Relaxed structures from a DFT study of interstitial P in GeSi3 (P-4m2)

They can include metastable forms and reference structures, such as a clean host or a free molecule. Learned potentials proposed many of the starting structures, and made any amorphous part.

A periodic cell (Ge24PSi72, atomic moments summing to 0.4 μB), relaxed in r2SCAN:
97
Lattice="7.7711 0 -10.9852 3.8855 11.6566 -5.4926 7.7711 3.8855 10.9852" pbc="T T T"
Si 9.708 11.648 -12.362
Si 13.601 11.649 -12.376
Si 9.695 7.719 -12.338
Ge 7.78 3.805 -10.984
Ge 7.765 7.721 -10.965
Ge 11.657 7.758 -10.957
Ge 7.78 11.656 -10.967
Ge 11.663 11.655 -10.977
Si 7.775 5.788 -9.567
Si 11.653 5.822 -9.562
Si 7.793 9.69 -9.602
Si 11.656 9.718 -9.574
Si 15.533 13.591 -9.591
Si 7.772 1.967 -9.383
Si 5.839 5.841 -8.242
Si 9.714 5.838 -8.225
Si 9.71 9.727 -8.24
Si 13.602 9.715 -8.237
Si 13.607 13.596 -8.232
Si 9.762 2.016 -8.132
Si 6.005 11.712 -7.171
Si 5.851 3.925 -6.895
Si 5.831 7.788 -6.885
Si 9.695 7.795 -6.907
Si 13.595 7.776 -6.899
Si 9.693 11.659 -6.875
Si 13.591 11.656 -6.886
Si 9.756 3.948 -6.827
Ge 3.92 3.948 -5.521
Ge 7.784 3.892 -5.474
Ge 11.687 3.907 -5.452
Ge 3.883 7.806 -5.487
Ge 7.769 7.767 -5.484
Ge 11.636 7.797 -5.524
Ge 15.535 11.647 -5.488
Ge 7.721 11.658 -5.485
Ge 11.648 11.652 -5.485
Si 3.966 2.012 -4.164
P 4.652 11.509 -4.202
Si 7.779 1.946 -4.078
Si 7.764 5.833 -4.07
Si 3.889 5.859 -4.07
Si 11.629 5.883 -4.115
Si 7.735 9.703 -4.077
Si 11.648 9.713 -4.08
Si 15.541 9.707 -4.082
Si 11.648 13.598 -4.082
Si 15.523 13.587 -4.081
Si 3.829 9.516 -3.813
Si 13.56 5.864 -2.811
Si 9.694 9.706 -2.751
Si 5.843 1.938 -2.739
Si 1.942 5.813 -2.74
Si 5.831 5.82 -2.722
Si 9.712 5.833 -2.737
Si 13.599 9.697 -2.739
Si 9.699 13.593 -2.749
Si 13.586 13.59 -2.737
Si 5.872 9.609 -2.621
Si 17.386 13.544 -2.645
Si 13.453 3.885 -1.547
Si 1.957 3.866 -1.41
Si 5.833 3.876 -1.392
Si 9.716 3.886 -1.394
Si 9.718 7.773 -1.389
Si 13.603 7.751 -1.396
Si 13.603 11.643 -1.397
Si 9.7 11.65 -1.407
Si 5.879 7.696 -1.295
Ge 3.888 3.886 0.005
Ge 7.774 3.884 0.012
Ge 11.655 3.883 0.025
Ge 11.663 7.775 0.006
Ge 7.765 11.644 0.004
Ge 11.648 11.646 -0.017
Ge 7.819 7.744 0.069
Si 3.862 1.958 1.415
Si 7.789 5.808 1.447
Si 11.654 5.838 1.414
Si 7.783 9.722 1.425
Si 11.663 9.723 1.409
Si 11.656 13.592 1.381
Si 9.704 13.556 2.705
Si 13.617 13.557 2.684
Si 5.828 5.819 2.758
Si 9.729 5.814 2.774
Si 13.547 5.838 2.803
Si 9.726 9.719 2.758
Si 5.828 3.88 4.097
Si 9.731 3.876 4.108
Si 9.728 7.78 4.095
Si 9.71 11.664 4.105
Ge 7.775 3.885 5.487
Ge 7.771 7.777 5.478
Si 7.778 5.841 6.876
Si 9.806 5.913 8.096
Ge 7.797 4.407 10.239

A periodic cell (Ge12PSi36, atomic moments summing to 0.4 μB), relaxed in r2SCAN:
49
Lattice="-3.8855 -7.7711 -5.4926 3.8855 -7.7711 5.4926 -7.7711 3.8855 5.4926" pbc="T T T"
Si -1.987 -9.716 -2.732
Si -5.869 -5.829 -2.732
Si -1.963 -5.817 -2.742
Si -1.981 -11.644 -1.379
Si -5.879 -7.766 -1.398
Si -1.951 -7.766 -1.418
Si -5.855 -3.864 -1.425
Si -1.955 -3.87 -1.417
Ge -0.06 -11.678 0.045
Ge -3.92 -11.615 0.012
Ge -3.92 -7.762 -0.006
Ge -0.019 -7.771 0.007
Ge -0.028 -3.884 0.01
Ge -7.777 -3.845 0.006
Ge -3.909 -3.826 -0.04
Ge -0.024 -0.007 0.028
Si -7.891 -5.829 1.328
Si -3.806 -5.753 1.342
Si -0.039 -13.614 1.436
Si -3.904 -9.692 1.422
Si 0.002 -9.713 1.402
Si 0.049 -5.826 1.405
Si -7.81 -1.894 1.382
Si -3.911 -1.904 1.387
Si -0.046 -1.95 1.418
Si -5.99 -6.508 2.428
Si -1.953 -9.687 2.739
Si -1.887 -5.8 2.731
Si -5.869 -1.817 2.695
Si -5.8 -9.823 2.817
Si 1.94 -9.694 2.754
Si 1.954 -5.808 2.786
Si -1.986 -1.93 2.761
P -4.609 -5.143 3.431
Si -5.851 -11.732 4.117
Si 1.931 -7.761 4.101
Si -1.966 -7.741 4.068
Si -1.981 -3.859 4.099
Si -5.889 0.039 4.061
Si -5.89 -7.992 4.168
Si -5.796 -3.5 4.254
Ge -3.919 -7.702 5.474
Ge -0.026 -7.732 5.484
Ge -3.957 0 5.461
Ge -3.834 -3.718 5.656
Si -3.91 -5.767 6.894
Si -0.025 -5.799 6.887
Si -3.845 -1.818 7.024
Si -1.965 -5.823 8.236

A periodic cell (Ge24PSi72, atomic moments summing to 0.4 μB), relaxed in r2SCAN:
97
Lattice="7.7711 0 -10.9852 3.8855 11.6566 -5.4926 7.7711 3.8855 10.9852" pbc="T T T"
Si 9.718 9.73 -13.716
Si 9.711 7.799 -12.366
Si 9.721 11.68 -12.378
Si 13.601 11.671 -12.388
Ge 7.77 0.016 -10.964
Ge 11.662 7.796 -10.978
Ge 11.664 11.676 -10.977
Ge 7.861 7.946 -10.805
Si 7.769 1.982 -9.588
Si 11.653 5.849 -9.584
Si 7.746 5.861 -9.606
Si 11.675 9.741 -9.569
Si 15.55 13.602 -9.58
Si 7.833 9.866 -9.443
Si 9.691 5.82 -8.273
Si 5.838 1.956 -8.237
Si 9.709 1.952 -8.244
Si 5.834 5.844 -8.235
Si 5.836 9.749 -8.206
Si 13.615 9.726 -8.235
Si 9.78 9.771 -8.164
Si 5.833 3.901 -6.898
Si 9.705 3.894 -6.904
Si 5.829 7.793 -6.891
Si 9.681 7.758 -6.929
Si 13.588 7.784 -6.894
Si 5.822 11.689 -6.868
Si 13.604 11.676 -6.901
Si 9.753 11.711 -6.839
Ge 3.906 0.058 -5.469
Ge 3.907 3.914 -5.485
Ge 7.772 3.904 -5.493
Ge 11.648 3.88 -5.505
Ge 11.61 7.727 -5.544
Ge 3.896 7.787 -5.486
Ge 7.77 7.784 -5.491
Ge 7.778 11.677 -5.483
Ge 11.699 11.699 -5.455
Ge 15.549 11.705 -5.528
Si 11.529 9.687 -4.171
Si 3.901 1.991 -4.066
Si 7.777 1.969 -4.084
Si 7.797 5.847 -4.086
Si 11.66 5.811 -4.093
Si 3.956 5.851 -4.083
Si 3.884 9.731 -4.076
Si 7.751 9.732 -4.087
Si 15.633 9.785 -4.13
Si 11.663 13.644 -4.057
Si 15.552 13.624 -4.076
Si 13.423 9.05 -3.049
Si 13.599 5.639 -2.76
Si 2.023 5.85 -2.759
Si 13.61 13.78 -2.753
Si 1.95 1.959 -2.739
Si 5.845 1.972 -2.728
Si 9.718 1.959 -2.747
Si 5.873 5.847 -2.737
Si 9.731 5.828 -2.745
Si 5.822 9.721 -2.738
Si 9.675 9.714 -2.734
P 14.807 10.396 -2.063
Si 13.612 3.776 -1.388
Si 1.943 3.913 -1.416
Si 5.838 3.915 -1.39
Si 9.724 3.897 -1.392
Si 13.531 7.485 -1.38
Si 5.835 7.788 -1.391
Si 9.701 7.77 -1.396
Si 9.723 11.672 -1.411
Si 13.672 12.069 -1.216
Ge 3.881 3.905 -0.004
Ge 7.779 3.906 0.007
Ge 11.67 3.887 0.003
Ge 11.623 7.744 0.02
Ge 7.768 7.782 0.013
Ge 15.511 7.799 -0.05
Ge 7.777 11.663 -0.006
Ge 11.663 11.661 -0.003
Si 3.884 1.968 1.408
Si 7.776 5.848 1.421
Si 11.656 5.823 1.43
Si 7.786 9.732 1.408
Si 11.684 9.714 1.391
Si 11.678 13.614 1.409
Si 5.824 5.838 2.749
Si 9.735 9.716 2.733
Si 9.733 13.546 2.737
Si 5.825 1.964 2.753
Si 9.722 5.885 2.762
Si 5.832 3.904 4.1
Si 9.726 3.994 4.123
Si 9.736 7.813 4.096
Si 9.735 11.638 4.082
Ge 7.777 3.898 5.498
Ge 7.761 7.775 5.495
Si 7.773 5.83 6.915

A periodic cell (Ge12PSi36, charge +1), relaxed in HSE06:
49
Lattice="-3.8855 -7.7711 -5.4926 3.8855 -7.7711 5.4926 -7.7711 3.8855 5.4926" pbc="T T T"
P -3.07 -7.848 -4.086
Si -5.925 -5.81 -2.676
Si -1.89 -9.821 -2.622
Si -1.875 -5.697 -2.642
Si -1.944 -7.749 -1.451
Si -1.93 -11.781 -1.357
Si -5.851 -7.774 -1.392
Si -5.89 -3.855 -1.376
Si -1.952 -3.78 -1.33
Ge -3.871 -7.734 -0.059
Ge -0.029 -7.79 -0.024
Ge -7.848 -3.868 0.024
Ge -3.933 -3.881 0.009
Si -0.024 -9.793 1.323
Si -3.822 -9.678 1.291
Si -0.039 -5.799 1.325
Si -7.826 -5.844 1.387
Si -3.91 -5.831 1.384
Si -3.938 -1.957 1.406
Si -7.814 -1.895 1.379
Si -0.018 -13.545 1.658
Si -0.062 -2.101 1.705
Si -5.775 -9.62 2.557
Si -1.937 -9.73 2.711
Si -5.868 -5.821 2.716
Si -1.955 -5.83 2.708
Si -5.885 -1.92 2.738
Si -2.071 -1.984 2.842
Si -5.627 -11.595 3.776
Si 1.78 -7.788 3.92
Si -5.813 -7.784 4.025
Si -1.923 -7.777 4.035
Si -5.865 -3.883 4.058
Si -1.995 -3.941 4.108
Si -5.841 0.036 4.063
Ge -3.876 -7.777 5.428
Ge -7.736 -7.921 5.455
Ge -0.013 -7.8 5.492
Ge -3.939 -3.907 5.478
Ge -0.02 -3.894 5.469
Ge -3.915 0.009 5.473
Ge -7.763 0.097 5.49
Si -3.912 -5.853 6.834
Si 0.009 -5.84 6.836
Si -3.906 -1.948 6.83
Si -1.942 -5.867 8.125
Si -5.853 -5.882 8.157
Si -5.86 -1.93 8.153
Ge -3.833 -3.771 10.296

A periodic cell (Ge12PSi36, net moment 1 μB), relaxed in HSE06:
49
Lattice="-3.8855 -7.7711 -5.4926 3.8855 -7.7711 5.4926 -7.7711 3.8855 5.4926" pbc="T T T"
P -2.467 -8.117 -3.032
Si -5.806 -5.815 -2.765
Si -5.737 -7.806 -1.503
Si -5.851 -3.887 -1.4
Si -1.971 -3.758 -1.421
Si -1.957 -11.722 -1.345
Si -2.041 -7.328 -1.052
Ge -3.92 -11.628 0.016
Ge 0.006 -7.726 0.048
Ge -7.811 -3.906 0.008
Ge -3.902 -3.864 -0.001
Ge -4.011 -7.696 0.162
Si -7.657 -5.958 1.239
Si -0.043 -2.002 1.312
Si 0.014 -13.603 1.377
Si -3.893 -9.704 1.434
Si -0.024 -9.699 1.383
Si -0.004 -5.782 1.414
Si -7.78 -1.943 1.394
Si -3.876 -1.933 1.389
Si -3.941 -5.743 1.485
Si -9.609 -6.328 2.414
Si -5.851 -9.719 2.741
Si -1.915 -1.999 2.717
Si -5.83 -1.93 2.718
Si -9.709 -1.77 2.736
Si -1.943 -9.712 2.757
Si -5.875 -5.811 2.787
Si -1.948 -5.82 2.756
Si 1.914 -7.744 4.044
Si -5.809 -0.002 4.048
Si -5.845 -11.664 4.064
Si -5.836 -7.777 4.081
Si -1.942 -7.766 4.085
Si -5.881 -3.854 4.078
Si -1.968 -3.896 4.094
Ge -3.792 -0.092 5.347
Ge -7.782 -0.045 5.406
Ge -7.767 -7.755 5.495
Ge -3.89 -7.783 5.483
Ge 0 -7.755 5.487
Ge -3.926 -3.899 5.483
Si -3.897 -5.839 6.873
Si 0.009 -5.817 6.884
Si -3.891 -1.948 6.859
Si -5.844 -5.761 8.208
Si -1.945 -5.829 8.212
Si -5.823 -1.926 8.236
Ge -3.915 -3.89 10.927

A periodic cell (Ge12PSi36, charge -1), relaxed in HSE06:
49
Lattice="-3.8855 -7.7711 -5.4926 3.8855 -7.7711 5.4926 -7.7711 3.8855 5.4926" pbc="T T T"
P -2.465 -8.115 -2.934
Si -5.8 -5.82 -2.764
Si -5.707 -7.812 -1.504
Si -2.019 -3.743 -1.495
Si -5.862 -3.892 -1.39
Si -1.949 -11.7 -1.337
Si -1.979 -7.232 -1.035
Ge 0.006 -11.665 0.017
Ge -3.914 -11.632 0.022
Ge -7.827 -3.91 0.023
Ge -3.901 -3.866 -0.009
Ge 0.029 -7.714 0.071
Ge -3.959 -7.693 0.153
Si -0.039 -2.118 1.248
Si -7.716 -5.954 1.277
Si 0.024 -13.648 1.382
Si -3.892 -9.7 1.437
Si -0.023 -9.704 1.376
Si 0.004 -5.767 1.41
Si -7.789 -1.941 1.403
Si -3.862 -1.939 1.389
Si -3.952 -5.744 1.487
Si -9.704 -6.337 2.41
Si -5.85 -9.717 2.744
Si -1.946 -5.815 2.748
Si -1.881 -2.003 2.694
Si -5.823 -1.926 2.71
Si -9.721 -1.759 2.734
Si -1.942 -9.716 2.761
Si -5.894 -5.802 2.787
Si 1.948 -5.787 2.757
Si 1.941 -7.728 4.046
Si -5.852 -11.663 4.066
Si -5.838 -7.77 4.084
Si -1.936 -7.761 4.081
Si -1.958 -3.889 4.087
Si -5.875 -3.848 4.082
Si -5.82 -0.009 4.051
Ge -7.855 -0.086 5.324
Ge -3.783 -0.077 5.352
Ge -3.884 -7.782 5.483
Ge 0.014 -7.76 5.48
Ge -3.914 -3.889 5.479
Ge -7.784 3.829 5.47
Si -3.895 -5.83 6.869
Si 0.01 -5.824 6.887
Si -3.894 -1.938 6.862
Si -1.945 -5.831 8.214
Si -5.848 -5.72 8.196

A periodic cell (Ge12PSi36, charge -3), relaxed in HSE06:
49
Lattice="-3.8855 -7.7711 -5.4926 3.8855 -7.7711 5.4926 -7.7711 3.8855 5.4926" pbc="T T T"
P -2.727 -7.769 -3.455
Si -5.798 -5.815 -2.741
Si -1.839 -5.573 -2.568
Si -1.858 -9.99 -2.533
Si -5.797 -7.78 -1.428
Si -1.953 -7.797 -1.392
Si -5.889 -3.886 -1.365
Si -1.909 -3.674 -1.353
Si -1.874 -11.895 -1.338
Ge -7.75 -7.753 -0.018
Ge -3.871 -7.774 0.016
Ge -0.008 -7.771 -0.011
Ge -3.892 -3.855 -0.002
Ge 0.014 -3.768 0.021
Ge -7.865 -3.884 0.097
Si -0.056 -9.776 1.337
Si -0.028 -5.756 1.302
Si -3.885 -9.736 1.383
Si -3.869 -5.811 1.396
Si -3.864 -1.93 1.408
Si 0.09 -13.656 1.481
Si -7.81 -5.881 1.467
Si -7.793 -1.871 1.454
Si 0.09 -1.899 1.489
Si -5.826 -9.742 2.734
Si -1.951 -9.742 2.747
Si 1.867 -9.689 2.659
Si -5.817 -5.82 2.732
Si -1.914 -5.825 2.721
Si -1.897 -1.964 2.741
Si -5.82 -1.913 2.749
Si 1.783 -7.758 3.863
Si -5.897 -11.66 4.091
Si -5.83 -7.785 4.054
Si -1.948 -7.773 4.061
Si -5.824 -3.875 4.071
Si -1.903 -3.902 4.076
Si -5.838 0.027 4.087
Ge 3.661 -7.78 5.247
Ge -7.722 -7.872 5.518
Ge -3.889 -7.774 5.471
Ge -0.004 -7.781 5.463
Ge -3.868 -3.894 5.473
Ge 0.041 -3.932 5.499
Si 0.014 -5.861 6.896
Si -3.897 -5.839 6.887
Si -3.884 -1.937 6.863
Si -5.886 -1.965 8.121
Si -1.936 -5.821 8.23

A periodic cell (Ge12PSi36, charge -2, net moment 1 μB), relaxed in HSE06:
49
Lattice="-3.8855 -7.7711 -5.4926 3.8855 -7.7711 5.4926 -7.7711 3.8855 5.4926" pbc="T T T"
P -2.72 -7.749 -3.454
Si -5.815 -5.813 -2.723
Si -1.841 -9.954 -2.546
Si -1.901 -11.88 -1.351
Si -5.799 -7.78 -1.421
Si -1.952 -7.78 -1.387
Si -5.89 -3.88 -1.359
Si -1.926 -3.68 -1.338
Ge -7.75 -7.758 -0.019
Ge -3.876 -7.777 0.021
Ge -3.903 -3.86 0.01
Ge -7.863 -3.878 0.095
Si -0.055 -9.791 1.325
Si -0.03 -5.766 1.311
Si -3.88 -9.734 1.387
Si -3.87 -5.816 1.396
Si -7.776 -1.87 1.443
Si -3.865 -1.933 1.411
Si 0.067 -13.643 1.498
Si -7.795 -5.877 1.451
Si 0.074 -1.897 1.492
Si 1.872 -9.708 2.647
Si -5.827 -9.738 2.723
Si -1.946 -9.742 2.745
Si -5.816 -5.82 2.735
Si -1.917 -5.822 2.724
Si -5.815 -1.915 2.747
Si -1.908 -1.965 2.75
Si -9.579 -1.693 2.929
Si 1.777 -7.786 3.869
Si -5.816 -7.787 4.048
Si -5.889 -11.657 4.085
Si -1.942 -7.773 4.052
Si -5.822 -3.875 4.071
Si -1.916 -3.903 4.085
Si -5.824 0.027 4.078
Ge 3.668 -7.775 5.271
Ge -7.724 -7.877 5.485
Ge -3.88 -7.773 5.463
Ge -0.008 -7.784 5.466
Ge -7.775 -3.892 5.477
Ge -3.875 -3.893 5.481
Ge 0.026 -3.926 5.503
Ge -7.745 0.104 5.498
Si 0.013 -5.858 6.894
Si -3.893 -5.841 6.878
Si -3.89 -1.938 6.867
Si -5.884 -1.977 8.141
Si -1.936 -5.818 8.226

A periodic cell (Ge12PSi36, charge +1), relaxed in DD-RSH-CAM:
49
Lattice="-3.8855 -7.7711 -5.4926 3.8855 -7.7711 5.4926 -7.7711 3.8855 5.4926" pbc="T T T"
P -3.062 -7.848 -4.077
Si -5.926 -5.81 -2.676
Si -1.889 -9.823 -2.619
Si -1.874 -5.694 -2.642
Si -1.943 -7.748 -1.458
Si -1.93 -11.784 -1.361
Si -5.85 -7.774 -1.398
Si -5.893 -3.855 -1.38
Si -1.955 -3.777 -1.334
Ge -3.87 -7.733 -0.059
Ge -0.03 -7.79 -0.024
Ge -7.85 -3.868 0.028
Ge -3.936 -3.883 0.01
Si -0.026 -9.796 1.325
Si -3.819 -9.677 1.295
Si -0.039 -5.797 1.328
Si -7.826 -5.846 1.393
Si -3.912 -5.832 1.39
Si -3.94 -1.958 1.411
Si -7.814 -1.892 1.383
Si -0.019 -13.55 1.662
Si -0.062 -2.099 1.708
Si -5.775 -9.618 2.555
Si -1.936 -9.731 2.711
Si -5.87 -5.82 2.717
Si -1.954 -5.83 2.707
Si -5.886 -1.919 2.738
Si -2.072 -1.984 2.841
Si -5.625 -11.593 3.771
Si 1.78 -7.791 3.917
Si -5.812 -7.784 4.019
Si -1.92 -7.777 4.028
Si -5.866 -3.882 4.053
Si -1.995 -3.941 4.102
Si -5.84 0.038 4.056
Ge -3.873 -7.776 5.425
Ge -7.733 -7.925 5.454
Ge -0.013 -7.8 5.494
Ge -3.941 -3.908 5.478
Ge -0.021 -3.893 5.468
Ge -3.914 0.008 5.472
Ge -7.762 0.1 5.489
Si -3.913 -5.854 6.839
Si 0.009 -5.838 6.84
Si -3.906 -1.949 6.836
Si -1.942 -5.865 8.125
Si -5.855 -5.882 8.154
Si -5.861 -1.932 8.152
Ge -3.832 -3.767 10.299

A periodic cell (Ge12PSi36, net moment 1 μB), relaxed in DD-RSH-CAM:
49
Lattice="-3.8855 -7.7711 -5.4926 3.8855 -7.7711 5.4926 -7.7711 3.8855 5.4926" pbc="T T T"
P -2.469 -8.113 -3.038
Si -5.806 -5.813 -2.765
Si -5.736 -7.807 -1.513
Si -5.852 -3.887 -1.404
Si -1.971 -3.758 -1.425
Si -1.959 -11.72 -1.345
Si -2.042 -7.326 -1.054
Ge -3.923 -11.628 0.018
Ge 0.007 -7.726 0.048
Ge -7.812 -3.904 0.009
Ge -3.902 -3.866 -0.001
Ge -4.016 -7.698 0.163
Si -7.656 -5.957 1.244
Si -0.044 -2.003 1.317
Si 0.014 -13.603 1.381
Si -3.892 -9.705 1.44
Si -0.025 -9.699 1.389
Si -0.004 -5.781 1.421
Si -7.778 -1.942 1.398
Si -3.875 -1.933 1.393
Si -3.941 -5.744 1.491
Si -9.61 -6.328 2.415
Si -5.851 -9.72 2.74
Si -1.916 -2.003 2.717
Si -5.829 -1.929 2.717
Si -9.707 -1.77 2.733
Si -1.943 -9.713 2.759
Si -5.875 -5.811 2.789
Si -1.948 -5.821 2.755
Si 1.915 -7.744 4.04
Si -5.808 -0.001 4.042
Si -5.844 -11.664 4.057
Si -5.835 -7.779 4.075
Si -1.941 -7.766 4.079
Si -5.88 -3.853 4.072
Si -1.97 -3.898 4.09
Ge -3.791 -0.092 5.346
Ge -7.78 -0.046 5.405
Ge -7.764 -7.753 5.495
Ge -3.888 -7.783 5.482
Ge 0.001 -7.755 5.487
Ge -3.928 -3.9 5.484
Si -3.898 -5.84 6.878
Si 0.009 -5.817 6.89
Si -3.892 -1.948 6.865
Si -5.845 -5.762 8.209
Si -1.946 -5.829 8.211
Si -5.822 -1.924 8.238
Ge -3.912 -3.89 10.927

A periodic cell (Ge12PSi36, charge -1), relaxed in DD-RSH-CAM:
49
Lattice="-3.8855 -7.7711 -5.4926 3.8855 -7.7711 5.4926 -7.7711 3.8855 5.4926" pbc="T T T"
P -2.468 -8.113 -2.938
Si -5.8 -5.819 -2.764
Si -5.708 -7.812 -1.512
Si -2.021 -3.742 -1.502
Si -5.864 -3.892 -1.393
Si -1.949 -11.697 -1.335
Si -1.979 -7.23 -1.035
Ge 0.011 -11.665 0.018
Ge -3.918 -11.632 0.024
Ge -7.83 -3.91 0.024
Ge -3.901 -3.868 -0.008
Ge 0.032 -7.715 0.072
Ge -3.963 -7.696 0.153
Si -7.715 -5.953 1.282
Si -0.041 -2.119 1.252
Si 0.022 -13.649 1.384
Si -3.892 -9.702 1.443
Si -0.024 -9.705 1.382
Si 0.004 -5.766 1.416
Si -7.788 -1.941 1.407
Si -3.86 -1.939 1.392
Si -3.953 -5.745 1.492
Si -9.704 -6.338 2.411
Si -5.851 -9.717 2.742
Si -1.947 -5.816 2.748
Si -1.881 -2.005 2.695
Si -5.821 -1.925 2.709
Si -9.721 -1.759 2.73
Si -1.942 -9.717 2.763
Si -5.894 -5.802 2.788
Si 1.948 -5.783 2.76
Si 1.942 -7.727 4.04
Si -5.818 -0.007 4.045
Si -5.852 -11.662 4.059
Si -5.836 -7.771 4.077
Si -1.934 -7.761 4.076
Si -1.96 -3.891 4.082
Si -5.873 -3.846 4.076
Ge -7.854 -0.089 5.322
Ge -3.783 -0.078 5.352
Ge -3.883 -7.783 5.483
Ge 0.015 -7.759 5.48
Ge -3.916 -3.89 5.481
Ge -7.782 3.827 5.47
Si -3.895 -5.832 6.874
Si 0.01 -5.825 6.893
Si -3.896 -1.938 6.868
Si -1.945 -5.831 8.213
Si -5.848 -5.718 8.195

A periodic cell (Ge12PSi36, charge -3), relaxed in DD-RSH-CAM:
49
Lattice="-3.8855 -7.7711 -5.4926 3.8855 -7.7711 5.4926 -7.7711 3.8855 5.4926" pbc="T T T"
P -2.721 -7.77 -3.458
Si -5.801 -5.813 -2.741
Si -1.838 -5.577 -2.57
Si -1.859 -9.987 -2.533
Si -5.8 -7.779 -1.436
Si -1.954 -7.798 -1.388
Si -5.891 -3.886 -1.371
Si -1.916 -3.676 -1.357
Si -1.876 -11.895 -1.341
Ge -7.751 -7.751 -0.018
Ge -3.878 -7.774 0.017
Ge -3.898 -3.855 0.001
Ge -7.861 -3.885 0.1
Si -0.062 -9.774 1.342
Si -0.031 -5.756 1.304
Si -3.885 -9.736 1.388
Si -3.868 -5.811 1.401
Si -3.865 -1.93 1.413
Si 0.087 -13.654 1.485
Si -7.809 -5.88 1.472
Si -7.79 -1.872 1.456
Si 0.085 -1.9 1.493
Si -5.826 -9.744 2.734
Si 1.867 -9.688 2.659
Si -5.815 -5.818 2.732
Si -1.914 -5.828 2.723
Si -1.9 -1.966 2.744
Si -5.819 -1.913 2.749
Si -1.954 -9.742 2.751
Si 1.782 -7.756 3.862
Si -5.828 -7.786 4.044
Si -5.888 -11.661 4.087
Si -1.95 -7.774 4.058
Si -5.819 -3.874 4.063
Si -1.9 -3.905 4.071
Si -5.836 0.028 4.08
Ge 3.669 -7.779 5.249
Ge -7.719 -7.869 5.515
Ge -3.891 -7.774 5.471
Ge -0.006 -7.782 5.466
Ge -7.772 -3.886 5.479
Ge -3.866 -3.895 5.473
Ge 0.04 -3.932 5.502
Ge -7.757 0.118 5.51
Si 0.013 -5.861 6.901
Si -3.896 -5.84 6.892
Si -3.882 -1.935 6.865
Si -5.884 -1.964 8.117
Si -1.935 -5.821 8.23

A periodic cell (Ge12PSi36, charge -2, net moment 1 μB), relaxed in DD-RSH-CAM:
49
Lattice="-3.8855 -7.7711 -5.4926 3.8855 -7.7711 5.4926 -7.7711 3.8855 5.4926" pbc="T T T"
P -2.716 -7.75 -3.456
Si -5.817 -5.812 -2.723
Si -1.842 -9.951 -2.547
Si -1.902 -11.879 -1.354
Si -5.802 -7.78 -1.428
Si -1.954 -7.779 -1.384
Si -5.891 -3.879 -1.364
Si -1.929 -3.681 -1.342
Ge -7.751 -7.756 -0.02
Ge -3.882 -7.777 0.024
Ge -3.907 -3.86 0.011
Ge -7.86 -3.878 0.097
Si -0.059 -9.791 1.329
Si -0.032 -5.766 1.313
Si -3.88 -9.735 1.393
Si -3.869 -5.816 1.402
Si -7.774 -1.87 1.447
Si -3.866 -1.934 1.416
Si 0.065 -13.641 1.501
Si -7.794 -5.876 1.455
Si 0.071 -1.899 1.497
Si 1.872 -9.707 2.647
Si -5.827 -9.739 2.722
Si -1.948 -9.742 2.747
Si -5.816 -5.819 2.734
Si -1.917 -5.823 2.726
Si -5.815 -1.915 2.747
Si -1.91 -1.967 2.752
Si -9.579 -1.696 2.927
Si 1.776 -7.785 3.869
Si -5.815 -7.788 4.039
Si -1.944 -7.773 4.048
Si -5.883 -11.656 4.081
Si -5.817 -3.874 4.063
Si -1.914 -3.905 4.08
Si -5.824 0.029 4.07
Ge 3.674 -7.776 5.273
Ge -7.721 -7.876 5.483
Ge -3.882 -7.774 5.463
Ge -0.011 -7.785 5.469
Ge -7.769 -3.892 5.474
Ge -3.872 -3.894 5.482
Ge 0.026 -3.926 5.505
Ge -7.744 0.103 5.495
Si 0.012 -5.859 6.899
Si -3.892 -5.843 6.883
Si -3.889 -1.937 6.87
Si -5.883 -1.976 8.139
Si -1.936 -5.817 8.226
